Relaxed point defects in In4Te3 (Pnnm)

Each is one defect in a periodic cell, named by the atoms that it adds and removes. Nearby atoms may have rearranged, and its site needn't be the most stable one. Unless it was free, the lattice is the bulk crystal's, which may come from another functional.

One interstitial Mg atom (In48MgTe36, charge +2), relaxed in r2SCAN+rVV10:
85
Lattice="-12.8379 0 0 0 0 -13.3631 0 -15.7131 0" pbc="T T T"
In -2.022 -11.339 -13.361
Te -4.674 -6.76 -13.358
In -0.226 -2.798 -13.357
In -1.877 -0.564 -13.357
In -12.667 -8.04 -13.341
Te -4.621 -1.465 -13.349
Te -1.806 -9.432 -11.166
Te -11.014 -6.328 -11.157
In -5.056 -14.632 -11.095
Te -1.893 -14.527 -11.102
In -8.368 -12.473 -11.128
Te -11.046 -11.527 -11.119
In -6.082 -10.848 -11.116
In -4.556 -8.524 -11.061
In -8.268 -7.26 -11.089
In -6.73 -4.941 -11.122
Te -1.751 -4.255 -11.14
In -4.436 -3.33 -11.13
Te -10.925 -1.255 -11.12
In -7.764 -1.145 -11.12
In -11.466 -9.032 -8.967
In -10.959 -15.161 -8.919
Te -8.216 -14.277 -8.875
Te -4.632 -12.205 -8.883
In -1.986 -11.205 -8.876
Te -8.312 -9.109 -8.938
In -1.339 -6.753 -8.945
Te -4.503 -6.663 -8.916
In -10.81 -4.541 -8.872
Te -8.157 -3.562 -8.888
Te -4.607 -1.525 -8.864
In -1.871 -0.622 -8.912
In -12.613 -12.922 -8.755
In -0.204 -2.85 -8.725
In -5.088 -14.598 -6.683
Te -1.886 -14.529 -6.674
In -8.406 -12.347 -6.69
Te -11.073 -11.379 -6.681
In -6.077 -10.766 -6.671
Te -1.779 -9.327 -6.674
In -4.547 -8.435 -6.675
In -8.269 -7.346 -6.689
Te -11.03 -6.445 -6.687
In -6.735 -5.02 -6.691
Te -1.737 -4.4 -6.686
In -4.406 -3.439 -6.675
Te -10.932 -1.256 -6.686
In -7.715 -1.174 -6.686
In -12.615 -12.93 -4.641
In -0.199 -2.86 -4.613
In -10.945 -15.155 -4.451
Te -8.205 -14.262 -4.501
Te -4.653 -12.217 -4.473
In -2 -11.228 -4.485
In -10.821 -4.571 -4.481
Te -8.177 -3.568 -4.487
Te -4.605 -1.519 -4.482
Te -8.303 -9.115 -4.447
In -11.457 -9.03 -4.411
In -1.328 -6.751 -4.411
Te -4.491 -6.664 -4.431
In -1.866 -0.628 -4.444
In -5.052 -14.645 -2.251
In -4.538 -8.53 -2.293
In -8.252 -7.263 -2.294
In -6.731 -4.935 -2.274
Te -10.922 -1.251 -2.261
In -7.759 -1.148 -2.26
Te -1.889 -14.53 -2.246
In -8.373 -12.458 -2.243
Te -11.061 -11.529 -2.24
In -6.081 -10.842 -2.227
Te -1.793 -9.445 -2.203
Te -11.002 -6.349 -2.197
Te -1.761 -4.256 -2.224
In -4.443 -3.32 -2.222
In -10.935 -15.213 -0.004
Te -8.188 -14.318 -0.014
In -12.572 -12.968 -0.006
Te -4.681 -12.265 0
Mg -10.616 -9.923 0
Te -8.045 -9.001 -0.012
In -1.9 -6.16 -0.002
In -10.782 -4.436 -0.006
Te -8.123 -3.52 -0.004

One interstitial Mg atom (In48MgTe36), relaxed in r2SCAN+rVV10:
85
Lattice="-12.8379 0 0 0 0 -13.3631 0 -15.7131 0" pbc="T T T"
In -0.345 -2.877 -13.351
Te -4.635 -1.305 -13.356
In -1.855 -0.522 -13.359
In -11.792 -9.028 -13.273
Mg -6.342 -8.048 -13.293
Te -4.279 -6.359 -13.304
In -10.84 -4.467 -13.348
Te -8.162 -3.587 -13.322
In -8.373 -12.529 -11.153
In -5.072 -14.521 -11.15
Te -1.885 -14.456 -11.117
Te -11.042 -11.437 -11.123
In -6.152 -10.762 -11.127
Te -1.802 -9.346 -11.134
In -8.311 -7.342 -11.096
Te -11.025 -6.374 -11.122
In -6.662 -4.969 -11.06
Te -1.808 -4.258 -11.131
In -4.486 -3.146 -11.082
Te -10.958 -1.251 -11.128
In -7.773 -1.197 -11.109
In -4.499 -8.363 -10.973
In -10.986 -15.185 -8.891
Te -8.205 -14.386 -8.905
In -12.467 -12.814 -8.885
Te -4.624 -12.084 -8.92
In -1.932 -11.189 -8.866
Te -8.294 -9.167 -8.907
In -11.467 -9.029 -8.873
In -1.342 -6.674 -8.917
In -10.894 -4.507 -8.866
Te -8.209 -3.601 -8.882
In -0.368 -2.893 -8.894
In -1.844 -0.52 -8.884
Te -4.526 -6.526 -8.835
Te -4.628 -1.292 -8.826
In -5.035 -14.495 -6.688
Te -1.846 -14.445 -6.652
In -8.335 -12.489 -6.701
Te -10.995 -11.424 -6.664
In -6.115 -10.738 -6.698
Te -1.796 -9.275 -6.675
In -8.245 -7.318 -6.713
Te -11.036 -6.429 -6.681
In -6.734 -4.96 -6.661
Te -1.833 -4.283 -6.682
Te -10.992 -1.266 -6.674
In -7.807 -1.222 -6.65
In -4.587 -8.391 -6.644
In -4.499 -3.223 -6.641
In -10.983 -15.177 -4.455
Te -8.2 -14.397 -4.505
Te -4.614 -12.086 -4.464
In -1.925 -11.182 -4.476
Te -8.301 -9.148 -4.495
In -1.353 -6.685 -4.482
In -10.902 -4.544 -4.464
In -0.356 -2.903 -4.456
In -12.459 -12.807 -4.445
In -11.471 -9.024 -4.439
Te -4.53 -6.553 -4.444
Te -8.217 -3.642 -4.42
Te -4.633 -1.344 -4.423
In -1.852 -0.542 -4.448
In -8.363 -12.526 -2.271
In -6.146 -10.755 -2.295
In -4.503 -8.363 -2.274
In -8.315 -7.348 -2.308
In -5.051 -14.51 -2.247
Te -1.862 -14.455 -2.228
Te -11.034 -11.431 -2.211
Te -1.799 -9.325 -2.211
Te -11.029 -6.385 -2.202
In -6.71 -4.973 -2.183
Te -1.807 -4.28 -2.22
In -4.482 -3.217 -2.196
Te -10.964 -1.257 -2.237
In -7.782 -1.215 -2.194
Te -8.643 -9.343 -0.067
In -10.989 -15.185 0
Te -8.208 -14.399 -0.03
In -12.493 -12.827 0.001
Te -4.683 -12.127 -0.021
In -2.008 -11.253 -0.001
In -1.141 -6.625 -0.022

One interstitial Cl atom (ClIn48Te36, charge -1), relaxed in r2SCAN+rVV10:
85
Lattice="-12.8379 0 0 0 0 -13.3631 0 -15.7131 0" pbc="T T T"
In -10.887 -15.147 -13.309
In -6.66 -5.021 -11.507
Cl -7.176 -1.096 -11.484
In -5.119 -14.611 -11.187
In -8.433 -12.202 -11.189
Te -11.114 -11.303 -11.204
In -6.073 -10.7 -11.208
Te -1.79 -9.31 -11.193
In -4.538 -8.379 -11.187
In -8.211 -7.324 -11.233
Te -11.031 -6.486 -11.227
Te -1.781 -4.288 -11.199
In -4.475 -3.27 -11.221
Te -1.826 -14.494 -11.143
Te -10.975 -1.175 -11.028
In -8.395 -1.444 -9.317
In -12.586 -12.715 -9.004
Te -8.287 -9.066 -8.965
In -1.353 -6.688 -8.987
Te -4.484 -6.594 -8.965
In -10.931 -4.656 -8.951
Te -8.129 -4.324 -8.993
In -0.289 -2.877 -9.023
In -10.994 -14.975 -8.868
Te -8.25 -13.949 -8.925
Te -4.685 -12.104 -8.93
In -2.048 -11.124 -8.947
In -11.462 -8.945 -8.936
Te -4.625 -1.499 -8.925
In -1.872 -0.582 -8.93
In -5.028 -14.514 -6.705
Te -1.878 -14.498 -6.706
In -8.448 -12.17 -6.662
Te -11.142 -11.326 -6.706
In -6.079 -10.676 -6.7
Te -1.789 -9.29 -6.725
In -4.539 -8.359 -6.731
In -8.229 -7.33 -6.697
Te -11.024 -6.468 -6.672
Te -1.724 -4.322 -6.731
In -4.395 -3.368 -6.72
Te -10.911 -1.098 -6.673
In -6.644 -5.043 -6.497
In -7.719 -0.931 -6.469
Te -8.207 -14.11 -4.476
In -12.565 -12.798 -4.482
Te -4.661 -12.123 -4.494
In -2.007 -11.16 -4.506
Te -8.341 -9.148 -4.49
In -11.501 -9.005 -4.498
In -1.281 -6.719 -4.483
Te -4.439 -6.614 -4.479
In -10.811 -4.532 -4.508
Te -8.169 -3.495 -4.498
In -0.262 -2.888 -4.526
Te -4.597 -1.479 -4.493
In -1.845 -0.591 -4.486
In -10.947 -15.063 -4.422
Te -1.827 -14.493 -2.268
Te -11.125 -11.37 -2.252
In -6.127 -10.706 -2.255
Te -1.798 -9.335 -2.262
In -4.55 -8.416 -2.269
In -8.229 -7.322 -2.319
Te -11.015 -6.429 -2.313
In -6.765 -4.947 -2.286
Te -1.712 -4.293 -2.291
In -4.408 -3.379 -2.278
In -5.007 -14.547 -2.246
In -8.446 -12.275 -2.208
Te -10.878 -1.173 -2.231
In -7.711 -1.055 -2.09
Te -8.23 -3.617 -0.15
Te -4.649 -12.13 -0.06
Te -8.326 -9.13 -0.109
In -11.478 -8.97 -0.098
In -1.287 -6.703 -0.062
Te -4.451 -6.609 -0.062
In -10.854 -4.619 -0.068
Te -4.436 -1.444 -0.11
Te -8.204 -14.106 -0.023
In -12.508 -12.851 -0.03
In -1.974 -11.218 -0.038
In -0.248 -2.918 -0.049
In -1.711 -0.553 -0.022

One interstitial Cl atom (ClIn48Te36, charge +1), loosely relaxed in r2SCAN+rVV10:
85
Lattice="-12.8379 0 0 0 0 -13.3631 0 -15.7131 0" pbc="T T T"
In -10.312 -10.153 -13.354
Te -4.765 -6.704 -13.352
Te -8.197 -3.496 -13.354
In -1.901 -0.588 -13.35
Cl -12.133 -8.601 -13.35
In -10.855 -4.472 -13.348
Te -4.658 -1.462 -13.347
In -5.088 -14.575 -11.168
Te -1.939 -14.485 -11.136
In -8.32 -12.485 -11.099
Te -11.038 -11.603 -11.079
In -6.07 -10.81 -11.104
Te -1.857 -9.31 -11.097
In -4.613 -8.448 -11.07
Te -11.072 -6.261 -11.081
In -6.739 -4.895 -11.144
Te -1.773 -4.287 -11.122
In -4.423 -3.321 -11.121
Te -10.978 -1.193 -11.12
In -7.809 -1.108 -11.113
In -8.357 -7.148 -10.993
In -11.532 -9.01 -9.011
In -11.007 -15.115 -8.914
Te -8.252 -14.261 -8.851
Te -4.704 -12.212 -8.876
In -2.076 -11.16 -8.913
Te -8.36 -9.075 -8.919
In -1.389 -6.697 -8.913
Te -4.565 -6.62 -8.892
In -10.82 -4.449 -8.883
Te -8.165 -3.488 -8.885
In -0.303 -2.884 -8.864
Te -4.636 -1.45 -8.896
In -1.875 -0.591 -8.936
In -12.764 -12.952 -8.623
In -5.215 -14.657 -6.671
Te -1.961 -14.49 -6.683
In -8.471 -12.305 -6.678
Te -11.149 -11.355 -6.664
In -6.123 -10.738 -6.678
Te -1.832 -9.325 -6.672
In -4.587 -8.407 -6.671
In -8.336 -7.28 -6.69
Te -11.07 -6.343 -6.686
In -6.762 -4.969 -6.674
Te -1.811 -4.297 -6.699
In -4.478 -3.326 -6.675
Te -10.981 -1.191 -6.683
In -7.838 -1.168 -6.687
In -12.749 -12.95 -4.699
In -10.994 -15.119 -4.451
Te -8.241 -14.257 -4.516
Te -4.709 -12.218 -4.485
Te -8.366 -9.063 -4.456
In -1.373 -6.687 -4.476
Te -4.549 -6.605 -4.457
In -10.838 -4.49 -4.457
Te -8.198 -3.488 -4.479
In -0.293 -2.889 -4.535
In -2.081 -11.172 -4.447
Te -4.64 -1.449 -4.447
In -1.871 -0.601 -4.43
In -11.542 -8.985 -4.343
In -8.352 -7.14 -2.378
In -8.314 -12.484 -2.264
Te -11.033 -11.6 -2.275
Te -1.863 -9.314 -2.274
In -4.614 -8.437 -2.29
Te -1.78 -4.268 -2.264
Te -10.983 -1.201 -2.252
In -5.089 -14.582 -2.198
Te -1.943 -14.501 -2.213
In -6.075 -10.797 -2.249
Te -11.077 -6.278 -2.247
In -6.751 -4.875 -2.229
In -4.432 -3.304 -2.225
In -7.821 -1.117 -2.24
In -11 -15.163 -0.004
Te -8.235 -14.31 -0.008
In -12.724 -12.978 -0.02
Te -4.625 -12.146 -0.005
In -1.974 -11.087 -0.003
Te -7.938 -8.813 -0.007
In -1.638 -6.617 -0.032
In -0.336 -2.89 -0.012

One interstitial Cl atom (ClIn48Te36, atomic moments summing to 0.6 μB), loosely relaxed in r2SCAN+rVV10:
85
Lattice="-12.8379 0 0 0 0 -13.3631 0 -15.7131 0" pbc="T T T"
In -10.876 -15.111 -13.35
In -6.665 -5 -11.448
Cl -7.145 -1.106 -11.447
In -5.1 -14.614 -11.215
In -8.425 -12.228 -11.209
Te -11.101 -11.31 -11.2
In -6.075 -10.704 -11.201
Te -1.789 -9.301 -11.209
In -4.541 -8.381 -11.19
In -8.221 -7.307 -11.228
Te -11.023 -6.47 -11.22
Te -1.775 -4.305 -11.198
In -4.46 -3.273 -11.206
Te -1.816 -14.505 -11.139
Te -11.017 -1.114 -11.023
In -8.554 -1.331 -9.434
In -12.622 -12.652 -9.008
In -2.082 -11.085 -8.954
Te -8.28 -9.05 -8.962
In -1.358 -6.701 -8.986
Te -4.492 -6.603 -8.957
In -10.93 -4.652 -8.951
Te -8.142 -4.097 -8.961
In -0.31 -2.913 -8.983
Te -8.271 -14.006 -8.938
Te -4.691 -12.117 -8.936
In -11.454 -8.942 -8.938
Te -4.604 -1.503 -8.912
In -1.861 -0.598 -8.933
In -11.084 -14.924 -8.811
In -5.011 -14.524 -6.741
Te -1.884 -14.507 -6.715
Te -11.127 -11.337 -6.706
In -6.073 -10.688 -6.71
Te -1.79 -9.299 -6.71
In -4.536 -8.368 -6.722
In -8.235 -7.319 -6.695
Te -11.013 -6.444 -6.674
Te -1.726 -4.341 -6.715
In -4.385 -3.369 -6.72
Te -10.902 -1.132 -6.707
In -8.436 -12.203 -6.641
In -6.636 -5.038 -6.493
In -7.649 -0.988 -6.468
Te -8.211 -14.158 -4.48
In -12.55 -12.812 -4.498
Te -4.658 -12.159 -4.51
In -2.006 -11.194 -4.505
Te -8.331 -9.139 -4.501
In -11.497 -9.001 -4.495
In -1.283 -6.728 -4.471
Te -4.45 -6.615 -4.48
In -10.812 -4.507 -4.508
Te -8.16 -3.489 -4.479
In -0.275 -2.883 -4.524
Te -4.591 -1.488 -4.488
In -1.843 -0.575 -4.481
In -10.952 -15.098 -4.433
Te -1.826 -14.492 -2.261
Te -11.102 -11.386 -2.271
In -6.101 -10.731 -2.272
Te -1.796 -9.353 -2.272
In -4.547 -8.425 -2.277
In -8.232 -7.317 -2.322
Te -11.012 -6.413 -2.319
In -6.747 -4.958 -2.254
Te -1.715 -4.293 -2.289
In -4.407 -3.373 -2.267
In -5.008 -14.577 -2.25
In -8.426 -12.291 -2.213
Te -10.881 -1.186 -2.226
In -7.716 -1.074 -2.093
Te -4.655 -12.142 -0.061
Te -8.308 -9.11 -0.097
In -11.461 -8.978 -0.101
In -1.292 -6.71 -0.07
Te -4.47 -6.618 -0.067
In -10.838 -4.604 -0.072
Te -8.213 -3.613 -0.128
In -0.257 -2.937 -0.055
Te -4.433 -1.448 -0.094
Te -8.185 -14.125 -0.031
In -12.512 -12.832 -0.028
In -1.986 -11.218 -0.046
In -1.704 -0.56 -0.021

One interstitial Zn atom (In48Te36Zn, charge +2), loosely relaxed in r2SCAN+rVV10:
85
Lattice="-12.8379 0 0 0 0 -13.3631 0 -15.7131 0" pbc="T T T"
In -12.545 -12.928 -13.352
Te -4.682 -12.268 -13.361
In -12.56 -8.1 -13.356
In -1.878 -0.56 -13.359
Te -4.619 -1.479 -13.347
Te -11.036 -11.446 -11.173
Te -1.801 -9.426 -11.172
Te -11.016 -6.324 -11.166
Te -1.737 -4.282 -11.153
In -5.06 -14.636 -11.098
Te -1.893 -14.527 -11.101
In -8.383 -12.452 -11.14
In -6.085 -10.847 -11.116
In -4.559 -8.522 -11.072
In -8.282 -7.281 -11.107
In -6.734 -4.963 -11.124
In -4.429 -3.36 -11.136
Te -10.925 -1.249 -11.12
In -7.764 -1.143 -11.116
In -11.468 -9.012 -8.964
In -10.95 -15.145 -8.929
Te -8.213 -14.255 -8.884
Te -4.634 -12.201 -8.884
In -1.99 -11.196 -8.886
Te -8.312 -9.11 -8.936
In -1.339 -6.757 -8.942
Te -4.502 -6.666 -8.919
In -10.805 -4.547 -8.868
Te -8.153 -3.572 -8.89
Te -4.604 -1.541 -8.875
In -1.869 -0.633 -8.923
In -12.611 -12.907 -8.786
In -0.202 -2.863 -8.731
In -5.068 -14.593 -6.68
Te -1.865 -14.537 -6.677
In -8.411 -12.34 -6.689
Te -11.079 -11.375 -6.688
In -6.077 -10.768 -6.668
Te -1.781 -9.328 -6.677
In -4.547 -8.436 -6.674
In -8.261 -7.349 -6.687
Te -11.027 -6.445 -6.683
In -6.728 -5.021 -6.686
Te -1.735 -4.404 -6.68
In -4.402 -3.436 -6.672
Te -10.94 -1.233 -6.69
In -7.724 -1.167 -6.684
In -12.621 -12.923 -4.65
In -0.208 -2.867 -4.595
Te -8.209 -14.247 -4.494
Te -4.651 -12.215 -4.471
In -2.003 -11.219 -4.482
In -10.812 -4.556 -4.494
Te -8.164 -3.573 -4.477
Te -4.608 -1.528 -4.47
In -10.943 -15.143 -4.443
Te -8.306 -9.116 -4.444
In -11.46 -9.028 -4.413
In -1.33 -6.761 -4.416
Te -4.496 -6.669 -4.426
In -1.871 -0.63 -4.435
In -4.548 -8.534 -2.286
In -8.276 -7.283 -2.273
In -6.733 -4.961 -2.259
Te -10.926 -1.241 -2.256
In -7.761 -1.142 -2.256
In -5.05 -14.648 -2.244
Te -1.889 -14.524 -2.246
In -8.392 -12.446 -2.23
Te -11.054 -11.465 -2.185
In -6.092 -10.846 -2.223
Te -1.794 -9.445 -2.2
Te -11.007 -6.332 -2.199
Te -1.75 -4.281 -2.214
In -4.441 -3.342 -2.213
In -10.941 -15.199 0
Te -8.19 -14.31 -0.01
In -2.023 -11.347 0.001
Zn -10.673 -9.924 -0.016
Te -8.19 -9.053 -0.009
Te -4.641 -6.758 0.001
In -1.833 -6.223 -0.004
In -10.776 -4.423 -0.006
Te -8.115 -3.516 -0.001
In -0.23 -2.798 0.001

One interstitial Zn atom (In48Te36Zn), relaxed in r2SCAN+rVV10:
85
Lattice="-12.8379 0 0 0 0 -13.3631 0 -15.7131 0" pbc="T T T"
In -11.107 -15.187 -13.36
In -1.36 -6.714 -13.357
Te -4.65 -1.62 -13.352
In -1.933 -0.62 -13.355
Zn -5.647 -14.65 -13.283
In -11.47 -9.013 -13.341
Te -4.531 -6.603 -13.345
In -0.341 -2.928 -13.349
In -8.374 -12.352 -11.152
In -6.065 -10.74 -11.212
In -7.845 -1.189 -11.153
Te -1.916 -14.528 -11.126
Te -11.053 -11.426 -11.145
Te -1.756 -9.215 -11.071
In -4.549 -8.404 -11.127
In -8.294 -7.313 -11.124
Te -11.051 -6.403 -11.133
In -6.753 -4.996 -11.107
Te -1.739 -4.334 -11.087
In -4.418 -3.441 -11.097
Te -10.986 -1.263 -11.137
In -4.943 -14.635 -10.682
Te -8.203 -14.269 -8.961
In -10.976 -15.159 -8.916
In -12.515 -12.824 -8.918
Te -4.652 -12.093 -8.925
In -1.962 -11.171 -8.927
Te -8.318 -9.127 -8.92
In -11.478 -9.033 -8.893
In -1.361 -6.712 -8.885
Te -4.541 -6.636 -8.881
In -10.84 -4.532 -8.916
Te -8.19 -3.547 -8.905
In -0.28 -2.894 -8.874
Te -4.636 -1.498 -8.896
In -1.855 -0.591 -8.866
In -5.054 -14.549 -6.701
Te -1.896 -14.483 -6.655
In -8.416 -12.432 -6.704
Te -11.076 -11.435 -6.677
In -6.209 -10.689 -6.69
Te -1.805 -9.328 -6.681
In -4.56 -8.436 -6.671
In -8.313 -7.323 -6.692
Te -11.062 -6.406 -6.706
In -6.761 -5.008 -6.691
Te -1.729 -4.291 -6.657
In -4.423 -3.436 -6.699
Te -10.926 -1.21 -6.675
In -7.756 -1.145 -6.68
Te -4.656 -12.122 -4.451
Te -8.329 -9.124 -4.477
In -11.509 -9.015 -4.45
In -1.351 -6.711 -4.502
Te -4.529 -6.611 -4.473
In -10.854 -4.563 -4.471
Te -8.203 -3.566 -4.479
Te -4.619 -1.513 -4.457
In -1.853 -0.597 -4.456
In -10.967 -15.141 -4.433
Te -8.195 -14.244 -4.444
In -12.551 -12.836 -4.445
In -1.981 -11.153 -4.42
In -0.271 -2.89 -4.417
In -5.006 -14.616 -2.615
In -8.399 -12.298 -2.271
Te -1.769 -9.18 -2.274
In -8.285 -7.325 -2.25
In -6.771 -4.989 -2.282
In -4.436 -3.439 -2.273
Te -1.929 -14.525 -2.207
Te -11.08 -11.4 -2.221
In -6.079 -10.706 -2.218
In -4.557 -8.371 -2.228
Te -11.044 -6.409 -2.236
Te -1.757 -4.339 -2.248
Te -10.971 -1.26 -2.24
In -7.823 -1.2 -2.219
Te -8.337 -14.219 -0.056
In -12.584 -12.807 -0.011
Te -4.566 -12.019 -0.048
In -1.917 -11.003 -0.006
Te -8.316 -9.082 -0.008
In -10.864 -4.546 -0.003
Te -8.187 -3.608 -0.002

One interstitial Zn atom (In48Te36Zn, charge +1, atomic moments summing to 0.6 μB), relaxed in r2SCAN+rVV10:
85
Lattice="-12.8379 0 0 0 0 -13.3631 0 -15.7131 0" pbc="T T T"
In -11.468 -8.993 -13.351
In -1.369 -6.729 -13.357
In -0.348 -2.94 -13.356
Te -4.642 -1.583 -13.361
Zn -5.671 -14.664 -13.281
Te -4.531 -6.62 -13.349
In -6.083 -10.733 -11.171
Te -1.89 -14.539 -11.122
In -8.388 -12.337 -11.123
Te -11.06 -11.405 -11.136
Te -1.781 -9.29 -11.105
In -4.551 -8.41 -11.131
In -8.292 -7.303 -11.134
Te -11.049 -6.389 -11.132
In -6.761 -4.98 -11.13
Te -1.765 -4.334 -11.11
In -4.437 -3.408 -11.089
Te -10.976 -1.247 -11.131
In -7.836 -1.178 -11.144
In -4.899 -14.608 -10.696
In -10.97 -15.151 -8.911
Te -8.201 -14.257 -8.946
In -12.498 -12.815 -8.901
Te -4.658 -12.135 -8.916
In -1.967 -11.206 -8.927
Te -8.324 -9.102 -8.915
In -11.489 -9.005 -8.902
In -1.373 -6.728 -8.895
Te -4.541 -6.646 -8.887
In -10.831 -4.529 -8.913
Te -8.185 -3.537 -8.91
In -0.292 -2.922 -8.892
Te -4.621 -1.471 -8.897
In -1.83 -0.601 -8.86
In -5.059 -14.569 -6.68
Te -1.893 -14.491 -6.662
In -8.419 -12.424 -6.696
Te -11.066 -11.408 -6.674
In -6.21 -10.691 -6.681
Te -1.811 -9.361 -6.684
In -4.553 -8.444 -6.676
In -8.311 -7.305 -6.69
Te -11.058 -6.388 -6.694
In -6.768 -4.984 -6.697
Te -1.752 -4.323 -6.673
In -4.43 -3.414 -6.685
Te -10.927 -1.212 -6.681
In -7.768 -1.136 -6.682
In -12.52 -12.822 -4.461
Te -4.659 -12.147 -4.455
Te -8.33 -9.1 -4.474
In -11.511 -8.99 -4.456
In -1.37 -6.727 -4.482
Te -4.54 -6.63 -4.469
In -10.843 -4.545 -4.462
Te -8.195 -3.549 -4.471
Te -4.612 -1.487 -4.455
In -1.836 -0.602 -4.469
In -10.965 -15.141 -4.449
Te -8.198 -14.243 -4.447
In -1.978 -11.193 -4.429
In -0.29 -2.917 -4.433
In -4.961 -14.597 -2.605
In -8.402 -12.306 -2.277
Te -1.786 -9.27 -2.251
In -6.772 -4.98 -2.266
In -4.443 -3.418 -2.28
Te -1.91 -14.527 -2.222
Te -11.075 -11.388 -2.225
In -6.094 -10.71 -2.233
In -4.555 -8.389 -2.224
In -8.291 -7.311 -2.24
Te -11.049 -6.395 -2.232
Te -1.771 -4.343 -2.246
Te -10.964 -1.247 -2.246
In -7.817 -1.182 -2.23
In -11.118 -15.21 -0.002
Te -8.328 -14.19 -0.035
In -12.516 -12.787 -0.007
Te -4.614 -12.054 -0.032
In -1.934 -11.107 -0.004
Te -8.316 -9.081 -0.007
In -10.858 -4.532 -0.002
Te -8.189 -3.579 -0.005
In -1.912 -0.616 0

One interstitial C atom (CIn48Te36, charge +2), loosely relaxed in r2SCAN+rVV10:
85
Lattice="-12.8379 0 0 0 0 -13.3631 0 -15.7131 0" pbc="T T T"
Te -7.855 -14.268 -13.353
In -2.349 -10.8 -13.357
In -1.305 -6.685 -13.355
In -10.768 -4.533 -13.353
Te -8.14 -3.529 -13.354
In -1.928 -0.767 -13.358
In -10.59 -15.036 -13.35
Te -4.819 -12.052 -13.347
Te -4.484 -6.581 -13.35
In -0.225 -2.941 -13.322
Te -4.674 -1.537 -13.335
Te -11.035 -11.826 -11.556
Te -1.878 -14.589 -11.176
Te -10.959 -1.084 -11.176
In -5.054 -14.578 -11.104
In -8.267 -12.404 -11.133
Te -1.776 -9.202 -11.09
In -4.562 -8.32 -11.09
In -8.254 -7.292 -11.135
Te -11.015 -6.396 -11.146
In -6.715 -4.968 -11.132
Te -1.733 -4.327 -11.106
In -4.407 -3.369 -11.092
In -7.792 -1.158 -11.087
In -6.083 -10.656 -11.047
In -12.56 -12.859 -8.954
In -10.912 -15.106 -8.87
Te -8.17 -14.219 -8.871
Te -4.609 -12.156 -8.907
In -1.968 -11.151 -8.934
Te -8.345 -9.102 -8.929
In -1.36 -6.667 -8.869
In -10.777 -4.545 -8.941
Te -8.15 -3.551 -8.896
In -0.24 -2.944 -8.895
Te -4.551 -1.448 -8.895
In -11.532 -8.894 -8.833
Te -4.482 -6.573 -8.844
In -1.768 -0.62 -8.833
In -5.081 -14.579 -6.661
Te -1.857 -14.445 -6.674
In -8.382 -12.304 -6.674
Te -11.071 -11.382 -6.704
In -6.035 -10.762 -6.659
Te -1.755 -9.344 -6.673
In -4.531 -8.418 -6.669
In -8.224 -7.334 -6.678
Te -10.993 -6.394 -6.665
In -6.694 -4.985 -6.687
Te -1.729 -4.276 -6.67
In -4.423 -3.314 -6.667
Te -10.895 -1.215 -6.68
In -7.742 -1.143 -6.672
In -12.598 -12.898 -4.595
In -11.539 -8.919 -4.555
In -10.912 -15.115 -4.467
Te -8.18 -14.213 -4.487
In -1.404 -6.657 -4.455
Te -4.529 -6.581 -4.482
Te -8.137 -3.551 -4.453
In -1.762 -0.606 -4.524
Te -4.612 -12.153 -4.428
In -1.97 -11.155 -4.405
Te -8.35 -9.1 -4.431
In -10.773 -4.529 -4.404
In -0.234 -2.927 -4.447
Te -4.534 -1.457 -4.423
In -6.094 -10.662 -2.281
Te -1.777 -9.198 -2.265
In -7.779 -1.168 -2.257
In -5.126 -14.617 -2.244
Te -1.941 -14.601 -2.165
In -8.277 -12.403 -2.201
In -4.575 -8.328 -2.241
In -8.262 -7.286 -2.22
Te -11.024 -6.383 -2.203
In -6.711 -4.966 -2.227
Te -1.715 -4.307 -2.24
In -4.394 -3.372 -2.226
Te -10.945 -1.081 -2.168
Te -11.039 -11.849 -1.808
C -11.442 -13.016 -0.002
In -0.783 -13.007 -0.03
In -11.43 -9.071 -0.032
Te -8.291 -9.073 0.001
